Relaxed crystal structures

KV2NSe2 (P4/mmm), relaxed in r2SCAN:
{"group": "P4/mmm", "cell": {"a": 3.949, "c": 7.389}, "sites": [["K", "1b", 0, 0, 0.5], ["V", "2f", 0, 0.5, 0], ["Se", "2h", 0.5, 0.5, 0.2356], ["N", "1a", 0, 0, 0]]}
